Relaxed surfaces of Zn11P6S2 (I-43m)

Miller indices refer to the conventional cell with roughly a = 11.2 Å. A slab's termination, or an adsorbate's site, needn't be the most stable one. Unless it was free, the lattice is the bulk crystal's, which may come from another functional.

A (110) slab (24 P, 8 S and 44 Zn atoms), relaxed in r2SCAN+rVV10 with the first 38 atoms held:
76
Lattice="9.6423 0 0 -3.2141 9.0908 0 0 0 27.8091" pbc="T T F"
P 0.82 1.16 10.947
Zn 8.035 1.136 10.998
P 7.257 3.435 11.044
Zn 6.309 5.672 11.014
Zn 3.245 7.839 11.014
Zn -1.607 7.954 10.998
P 0.82 7.987 11.044
Zn 3.245 1.208 11.089
Zn 0.057 3.462 11.089
S 3.989 5.641 11.069
Zn 0 0 12.966
P 7.174 0.006 12.966
Zn 6.309 2.291 12.966
S 3.989 2.355 12.966
S 0.891 4.545 12.966
Zn 3.214 4.545 12.966
Zn 0.057 6.712 12.966
P -2.385 6.765 12.966
Zn 3.245 1.208 14.843
Zn 0.057 3.462 14.843
Zn 8.035 1.136 14.934
P 7.257 3.435 14.889
S 3.989 5.641 14.863
Zn 6.309 5.672 14.918
Zn 3.245 7.839 14.918
Zn -1.607 7.954 14.934
P 0.82 7.987 14.889
P 0.82 1.16 14.985
Zn 3.245 4.589 16.795
Zn 4.821 0 16.903
P 3.96 2.27 16.908
Zn 6.428 2.273 16.903
Zn -1.607 4.545 16.903
P 0.82 4.49 16.908
Zn 0 6.818 16.903
P 7.174 6.815 16.897
P 4.034 9.035 16.897
Zn 0.031 0.043 17.01
S 0.677 0.958 6.789
P 7.235 3.57 6.905
P 3.868 5.47 6.882
P 0.954 8.011 6.905
Zn 4.902 3.319 7.053
Zn 1.495 5.728 7.053
Zn 2.851 0.869 7.347
Zn -0.131 2.978 7.347
Zn 6.192 5.688 7.305
Zn 3.299 7.734 7.305
Zn 0.095 0.134 8.896
P 3.954 2.243 8.93
P 0.797 4.476 8.93
Zn 6.452 2.275 9.013
Zn 7.969 4.552 9.036
Zn -0.006 6.842 9.013
P 7.198 6.887 8.993
Zn 1.636 9.03 9.036
P 4.094 9.082 8.993
Zn 3.238 4.579 9.134
P 4.026 5.694 18.778
S 0.806 1.141 18.887
P 7.263 3.427 18.892
P 0.81 7.99 18.892
Zn 3.156 1.158 19.041
Zn 0.04 3.361 19.041
Zn 4.785 3.386 18.984
Zn 1.597 5.64 18.984
Zn 6.415 5.7 19.06
Zn 3.236 7.948 19.06
Zn 6.226 8.805 20.319
Zn 6.299 1.857 20.484
Zn -0.349 6.557 20.484
Zn 2.994 4.234 20.681
S 7.122 6.84 20.927
S 4.075 8.995 20.927
P 4.058 2.208 20.958
P 0.73 4.562 20.958

A (100) slab (24 P, 8 S and 44 Zn atoms), relaxed in r2SCAN+rVV10 with the first 26 atoms held:
76
Lattice="11.134 0 0 0 11.134 0 0 0 25.074" pbc="T T F"
S 9.793 1.341 11.095
S 1.341 9.793 11.095
P 4.147 1.428 11.181
P 1.428 4.147 11.181
P 6.995 4.139 11.174
P 4.139 6.995 11.174
P 9.706 6.987 11.181
P 6.987 9.706 11.181
Zn 5.567 0 12.537
Zn 8.427 0.053 12.461
Zn 11.081 2.707 12.461
Zn 0 5.567 12.537
Zn 0.053 8.427 12.461
Zn 2.707 11.081 12.461
Zn 5.514 2.86 12.613
Zn 2.86 5.514 12.613
Zn 8.274 5.62 12.613
Zn 5.62 8.274 12.613
P 1.428 1.428 13.9
P 6.995 1.42 13.893
P 9.714 4.139 13.893
P 1.42 6.995 13.893
P 4.139 9.714 13.893
P 9.706 9.706 13.9
S 4.226 4.226 13.979
S 6.908 6.908 13.979
Zn 5.567 0 7.301
P 4.248 4.065 8.103
P 9.783 4.063 8.106
P 1.351 7.071 8.106
P 6.885 7.069 8.103
P 7.081 1.402 8.18
P 4.053 9.732 8.18
S 1.346 1.36 8.35
S 9.788 9.774 8.35
Zn 8.268 5.511 8.953
Zn 2.866 5.623 8.953
Zn 2.971 0.198 9.404
Zn 5.765 2.905 9.401
Zn 0.229 3.042 9.366
Zn 10.905 8.092 9.366
Zn 5.369 8.229 9.401
Zn 8.163 10.936 9.404
Zn 0 5.567 9.519
Zn 0 0 9.662
Zn 2.994 3.005 9.743
Zn 5.567 5.567 9.722
Zn 8.14 8.129 9.743
Zn 5.567 0 9.839
Zn 8.558 2.989 9.828
Zn 2.576 8.145 9.828
Zn 2.991 2.578 15.246
Zn 0 5.567 15.235
Zn 8.142 8.556 15.246
Zn 8.561 2.562 15.331
Zn 2.573 8.572 15.331
Zn 0 0 15.352
Zn 5.567 5.567 15.412
Zn 5.567 0 15.555
Zn 5.796 2.525 15.708
Zn 0.198 2.662 15.673
Zn 8.538 5.369 15.67
Zn 2.596 5.765 15.67
Zn 10.936 8.472 15.673
Zn 5.338 8.609 15.708
Zn 2.701 0.056 16.121
Zn 8.433 11.078 16.121
S 6.913 4.207 16.724
S 4.221 6.927 16.724
P 1.514 4.165 16.894
P 9.62 6.969 16.894
P 4.216 1.504 16.968
P 9.815 1.502 16.971
P 1.318 9.632 16.971
P 6.918 9.63 16.968
Zn 0 5.567 17.773

A (110) slab (24 P, 8 S and 44 Zn atoms), relaxed in r2SCAN+rVV10 with the first 28 atoms held:
76
Lattice="9.6423 0 0 -3.2141 9.0908 0 0 0 29.6858" pbc="T T F"
Zn 0 0 12.966
P 7.174 0.006 12.966
Zn 6.309 2.291 12.966
S 3.989 2.355 12.966
S 0.891 4.545 12.966
Zn 3.214 4.545 12.966
Zn 0.057 6.712 12.966
P -2.385 6.765 12.966
Zn 3.245 1.208 14.843
Zn 0.057 3.462 14.843
Zn 8.035 1.136 14.934
P 7.257 3.435 14.889
S 3.989 5.641 14.863
Zn 6.309 5.672 14.918
Zn 3.245 7.839 14.918
Zn -1.607 7.954 14.934
P 0.82 7.987 14.889
P 0.82 1.16 14.985
Zn 3.245 4.589 16.795
Zn 4.821 0 16.903
P 3.96 2.27 16.908
Zn 6.428 2.273 16.903
Zn -1.607 4.545 16.903
P 0.82 4.49 16.908
Zn 0 6.818 16.903
P 7.174 6.815 16.897
P 4.034 9.035 16.897
Zn 0.031 0.043 17.01
P 4.039 5.527 6.838
S 0.712 1.001 6.853
P 7.264 3.502 7.013
P 0.756 7.966 6.99
Zn 4.896 3.389 7.144
Zn 2.986 7.485 7.35
Zn 2.889 0.904 7.426
Zn 6.245 5.676 7.397
Zn -0.037 3.022 7.463
Zn 0.055 0.1 8.871
Zn 0.05 6.765 8.891
Zn 6.444 2.243 9.026
P 3.94 2.32 9.028
P 0.835 4.505 9.022
Zn 8.019 4.561 9.043
Zn 3.217 4.72 8.965
P 4.051 8.999 8.999
Zn 1.587 9.07 8.958
P -2.433 6.882 9.117
Zn 8.057 1.1 10.97
P 0.83 1.172 10.964
Zn 0.092 3.511 11.027
S 3.972 5.63 11.033
Zn 6.292 5.657 11.018
Zn 3.257 7.839 10.996
Zn -1.561 7.987 11.023
P 0.837 7.969 11.045
Zn 3.281 1.183 11.089
P 7.252 3.397 11.064
P 4.056 5.746 18.731
S 0.822 1.169 18.88
P 7.227 3.377 18.943
Zn 6.457 5.671 18.933
P 0.771 7.943 18.944
Zn 3.187 7.984 18.937
Zn 3.176 1.137 18.999
Zn 0.011 3.378 18.998
Zn 4.621 3.434 19.051
Zn 1.687 5.502 19.052
Zn 6.25 8.844 20.267
Zn 6.247 1.849 20.531
Zn -0.346 6.51 20.53
S 7.024 6.821 20.913
S 4.085 8.903 20.915
P 4.008 2.19 20.976
P 0.718 4.511 20.982
Zn 3.042 4.312 21.227
Zn 4.464 6.326 21.34

A (110) slab (24 P, 8 S and 44 Zn atoms), relaxed in r2SCAN+rVV10 with the first 28 atoms held:
76
Lattice="9.6423 0 0 -3.2141 9.0908 0 0 0 29.6858" pbc="T T F"
Zn 0 0 12.966
P 7.174 0.006 12.966
Zn 6.309 2.291 12.966
S 3.989 2.355 12.966
S 0.891 4.545 12.966
Zn 3.214 4.545 12.966
Zn 0.057 6.712 12.966
P -2.385 6.765 12.966
Zn 3.245 1.208 14.843
Zn 0.057 3.462 14.843
Zn 8.035 1.136 14.934
P 7.257 3.435 14.889
S 3.989 5.641 14.863
Zn 6.309 5.672 14.918
Zn 3.245 7.839 14.918
Zn -1.607 7.954 14.934
P 0.82 7.987 14.889
P 0.82 1.16 14.985
Zn 3.245 4.589 16.795
Zn 4.821 0 16.903
P 3.96 2.27 16.908
Zn 6.428 2.273 16.903
Zn -1.607 4.545 16.903
P 0.82 4.49 16.908
Zn 0 6.818 16.903
P 7.174 6.815 16.897
P 4.034 9.035 16.897
Zn 0.031 0.043 17.01
P 4.032 5.518 6.848
S 0.704 0.994 6.854
P 7.265 3.499 7.014
P 0.754 7.968 6.998
Zn 4.9 3.38 7.134
Zn 2.981 7.478 7.348
Zn 2.88 0.901 7.425
Zn 6.24 5.674 7.401
Zn -0.04 3.017 7.461
Zn 0.048 0.092 8.873
Zn 0.049 6.766 8.902
Zn 6.442 2.24 9.026
P 3.941 2.318 9.024
P 0.829 4.504 9.023
Zn 8.019 4.561 9.045
Zn 3.21 4.709 8.973
P 4.043 8.996 9.001
Zn 1.585 9.071 8.968
P 7.209 6.879 9.119
Zn 8.058 1.1 10.966
P 0.83 1.173 10.964
Zn 0.09 3.508 11.029
S 3.971 5.628 11.04
Zn 6.291 5.652 11.023
Zn 3.254 7.836 11.002
Zn -1.562 7.99 11.021
Zn 3.278 1.183 11.089
P 7.251 3.393 11.066
P 0.835 7.967 11.05
P 4.068 5.756 18.78
S 0.826 1.169 18.881
P 7.242 3.384 18.944
Zn 6.479 5.68 18.931
P 0.774 7.956 18.944
Zn 3.192 8.002 18.933
Zn 3.176 1.147 19
Zn 0.021 3.379 19
Zn 4.67 3.417 18.999
Zn 1.662 5.541 18.999
Zn 6.26 8.856 20.275
Zn 6.26 1.866 20.533
Zn -0.329 6.526 20.534
S 7.033 6.83 20.926
S 4.092 8.91 20.926
P 4.025 2.217 20.961
P 0.746 4.535 20.963
Zn 3.07 4.345 21.108
Zn 4.513 6.378 21.283

A (111) slab (48 P, 16 S and 88 Zn atoms), relaxed in r2SCAN+rVV10 with the first 54 atoms held:
152
Lattice="15.7458 0 0 7.8729 13.6363 0 0 0 26.6777" pbc="T T F"
P 15.746 2.22 11.013
P 13.727 5.705 11.004
P 17.765 5.705 11.004
P 11.804 9.035 11.004
P 19.688 9.035 11.004
P 9.795 12.526 11.013
P 13.823 12.532 11.004
P 17.668 12.532 11.004
P 21.696 12.526 11.013
S 15.746 9.091 11.075
Zn 3.936 0 11.791
Zn 11.809 0 11.791
Zn 1.968 3.409 11.791
Zn 13.778 3.409 11.791
Zn 5.905 10.227 11.791
Zn 9.841 10.227 11.791
Zn 7.873 2.291 13.279
Zn 5.921 5.672 13.279
Zn 9.825 5.672 13.279
Zn 3.936 2.273 13.398
Zn 11.809 2.273 13.398
Zn 13.869 5.753 13.429
Zn 17.622 5.753 13.429
Zn 7.873 9.091 13.398
Zn 11.917 9.134 13.429
Zn 15.746 9.091 13.398
Zn 19.575 9.134 13.429
Zn 13.794 12.385 13.429
Zn 17.698 12.385 13.429
Zn 15.746 2.167 13.455
Zn 9.75 12.553 13.455
Zn 21.742 12.553 13.455
P 7.873 0.006 14.144
P 3.942 6.815 14.144
P 11.804 6.815 14.144
P 5.95 3.435 14.227
P 9.795 3.435 14.227
P 13.823 3.442 14.218
P 17.668 3.442 14.218
P 7.873 6.765 14.227
S 15.746 6.9 14.173
S 13.849 10.186 14.173
S 17.643 10.186 14.173
P 9.892 10.25 14.218
P 21.6 10.25 14.218
P 11.815 13.581 14.218
P 19.677 13.581 14.218
S 0 0 14.289
Zn 5.905 1.136 15.005
Zn 9.841 1.136 15.005
Zn 3.936 4.545 15.005
Zn 11.809 4.545 15.005
Zn 5.905 7.954 15.005
Zn 9.841 7.954 15.005
Zn 11.901 6.871 7.431
Zn 19.59 6.871 7.431
Zn 15.746 13.529 7.433
Zn 0 0.001 7.633
Zn 3.961 0.079 7.581
Zn 11.785 0.079 7.581
Zn 2.049 3.39 7.579
Zn 5.89 3.399 7.615
Zn 9.856 3.399 7.615
Zn 13.696 3.39 7.579
Zn 7.873 6.833 7.615
Zn 5.962 10.165 7.581
Zn 9.784 10.165 7.581
S 1.934 1.116 7.733
P 5.947 1.134 7.699
P 9.799 1.134 7.699
S 13.812 1.116 7.733
P 15.746 4.419 7.68
P 3.957 4.582 7.695
P 11.788 4.582 7.695
P 5.884 7.917 7.699
P 9.862 7.917 7.699
P 13.959 8.057 7.674
P 17.533 8.057 7.674
P 15.746 11.154 7.676
S 7.873 11.404 7.732
P 11.699 11.426 7.68
P 19.792 11.426 7.68
S 7.873 4.543 7.856
Zn 14.228 5.986 8.569
Zn 17.263 5.986 8.569
Zn 12.301 9.328 8.567
Zn 19.191 9.328 8.567
Zn 13.815 11.955 8.565
Zn 17.676 11.955 8.565
Zn 6.029 1.142 10.092
Zn 9.716 1.142 10.092
Zn 4.002 4.653 10.088
Zn 11.744 4.653 10.088
Zn 5.845 7.841 10.092
Zn 9.901 7.841 10.092
Zn 7.873 11.357 10.149
Zn 1.975 1.141 10.151
Zn 13.771 1.141 10.151
Zn 15.746 4.504 10.217
Zn 13.882 8.014 10.217
Zn 17.609 8.014 10.217
Zn 15.746 11.241 10.216
Zn 11.774 11.383 10.215
Zn 19.718 11.383 10.215
Zn 7.873 4.545 10.257
P 3.95 2.281 10.933
P 11.796 2.281 10.933
P 7.873 9.078 10.936
S 7.873 2.329 10.956
S 5.953 5.652 10.954
S 9.793 5.652 10.954
Zn 14.325 9.867 16.414
Zn 17.166 9.867 16.414
Zn 7.873 0.005 16.542
Zn 15.746 0.124 16.524
Zn 3.953 6.812 16.55
Zn 11.793 6.812 16.55
Zn 15.746 6.801 16.508
Zn 3.82 0.37 16.561
Zn 11.926 0.37 16.561
Zn 13.845 3.37 16.64
Zn 17.647 3.37 16.64
Zn 9.865 10.234 16.598
Zn 21.627 10.234 16.598
Zn 6.075 3.522 16.74
Zn 9.67 3.522 16.74
Zn 7.873 6.625 16.766
P 5.871 1.142 17.435
P 9.874 1.142 17.435
P 3.905 4.47 17.418
P 11.841 4.47 17.418
P 5.949 7.983 17.423
P 9.797 7.983 17.423
S 7.873 11.51 17.397
S 1.861 1.093 17.534
S 13.885 1.093 17.534
P 15.746 4.619 17.581
P 13.746 7.958 17.586
P 17.746 7.958 17.586
P 15.746 11.363 17.601
S 7.873 4.54 17.68
Zn 13.659 12.465 17.841
Zn 17.833 12.465 17.841
P 11.644 11.341 18.032
P 19.848 11.341 18.032
Zn 13.727 5.681 18.075
Zn 17.765 5.681 18.075
Zn 11.772 9.033 18.162
Zn 19.72 9.033 18.162
Zn 9.787 12.565 18.465
Zn 21.705 12.565 18.465
Zn 7.873 13.265 20.24

A (211) slab (36 P, 12 S and 66 Zn atoms), relaxed in r2SCAN+rVV10 with the first 46 atoms held:
114
Lattice="9.6423 0 0 0 15.7458 0 0 0 27.7643" pbc="T T F"
Zn 0.057 7.873 11.515
Zn 9.524 0 11.64
Zn 0 3.936 11.621
P 7.174 3.942 11.618
P 7.257 7.873 11.568
Zn 0 11.809 11.621
P 7.174 11.804 11.618
S 7.203 0 11.703
Zn 3.245 5.921 12.642
Zn 3.245 9.825 12.642
P 0.829 1.923 12.784
Zn 3.271 1.877 12.81
Zn 8.035 5.905 12.757
P 0.82 5.95 12.79
P 0.82 9.795 12.79
Zn 8.035 9.841 12.757
P 0.829 13.823 12.784
Zn 3.271 13.869 12.81
P 4.034 3.942 13.838
P 4.034 11.804 13.838
S 4.105 0 13.894
Zn 6.428 0 13.894
Zn 6.459 3.829 13.937
Zn 1.607 3.936 13.894
P 3.96 7.873 13.9
Zn 6.428 7.873 13.894
Zn 1.607 11.809 13.894
Zn 6.459 11.917 13.937
S 7.203 1.897 14.989
Zn 9.524 1.952 15.021
Zn 4.821 5.905 15.03
Zn 4.821 9.841 15.03
S 7.203 13.849 14.989
Zn 9.524 13.794 15.021
P 7.248 5.854 15.053
Zn 0.031 5.996 15.102
Zn 0.031 9.75 15.102
P 7.248 9.892 15.053
P 0.829 0 16.114
Zn 3.271 0 16.061
P 0.745 3.931 16.163
Zn 3.214 3.936 16.167
S 0.774 7.873 16.249
Zn 3.095 7.873 16.185
P 0.745 11.815 16.163
Zn 3.214 11.809 16.167
P 3.937 0.047 6.871
Zn 6.241 0.155 7.335
Zn 4.297 2.194 7.699
Zn 5.886 4.04 7.716
Zn 6.935 11.672 7.856
P 7.065 9.492 8.014
P 7.123 5.96 8.139
P 7.223 2.028 8.169
P 7.153 13.89 8.152
Zn 4.722 14.107 8.293
Zn 9.494 2.014 8.478
Zn 9.402 5.979 8.614
Zn 9.175 9.929 8.726
Zn 9.387 13.74 8.669
P 0.97 3.966 9.139
S 0.805 7.923 9.243
P 0.755 0.024 9.317
Zn 3.169 0.131 9.263
Zn 3.431 3.937 9.307
P 0.836 11.784 9.269
Zn 7.928 4.043 9.374
Zn 2.981 7.838 9.849
Zn 3.071 11.634 9.784
Zn 6.54 9.931 10.26
S 3.994 5.909 10.412
Zn 6.354 6.039 10.369
S 4.068 9.714 10.449
P 4.052 1.942 10.531
Zn 6.441 1.86 10.493
P 4.068 13.651 10.463
Zn 1.671 2.096 10.574
Zn 6.585 13.793 10.554
Zn 1.675 13.857 10.561
Zn 6.204 13.335 16.976
P 4.104 1.863 17.234
Zn 6.52 1.975 17.188
P 4 9.813 17.295
P 4.005 13.908 17.334
Zn 1.667 1.989 17.39
P 4.052 5.932 17.372
Zn 6.387 9.662 17.44
Zn 6.475 6.059 17.46
Zn 1.682 13.592 17.554
P 7.335 3.937 18.386
P 7.221 11.789 18.353
Zn 0.277 0.015 18.459
Zn 0.077 4.202 18.541
S 7.267 7.883 18.537
Zn 9.582 7.937 18.469
Zn 4.206 3.703 18.562
Zn 9.605 11.605 18.57
P 7.031 0.121 18.69
Zn 4.662 15.664 18.901
Zn 8.057 13.866 19.132
Zn 2.919 10.443 19.359
Zn 8.157 1.921 19.509
Zn 2.836 5.704 19.468
P 0.815 2.094 19.604
S 0.76 9.78 19.583
S 0.673 6.071 19.677
P 0.686 13.745 19.663
Zn 5.588 11.882 19.914
Zn 6.078 4.033 20.252
Zn 2.882 13.7 20.606
Zn 2.889 1.989 20.662
P 3.921 4.108 20.876
S 3.865 15.742 21.03
P 3.774 11.658 21.114
